Relaxed structures from a DFT study of gaseous GeMe(OH)3; name: trihydroxy(methyl)germane

They can include metastable forms and fragments. An ion may have rearranged or come apart. Learned potentials proposed many of the starting structures.

The neutral form of GeMe(OH)3 (1 C, 1 Ge, 6 H and 3 O atoms, singlet), relaxed in ωB97X-D3(BJ):
11
pbc="F F F"
Ge -0.019 0.1 0.246
C 0.116 -0.627 -1.526
H -0.807 -1.149 -1.78
H 0.282 0.179 -2.241
H 0.95 -1.327 -1.573
O 1.547 0.708 0.819
H 1.477 1.611 1.141
O -1.169 1.45 0.308
H -1.811 1.333 1.014
O -0.571 -1.121 1.411
H 0.005 -1.158 2.18

The cation of GeMe(OH)3 (1 C, 1 Ge, 6 H and 3 O atoms, charge +1, doublet), relaxed in ωB97X-D3(BJ):
11
pbc="F F F"
Ge -0.047 0.253 0.6
C 0.117 -0.621 -1.472
H -0.838 -1.141 -1.5
H 0.206 0.309 -2.029
H 1.016 -1.214 -1.323
O 1.59 0.709 0.855
H 1.821 1.634 0.69
O -1.176 1.513 0.294
H -2.104 1.334 0.5
O -0.621 -1.123 1.456
H 0.035 -1.653 1.929
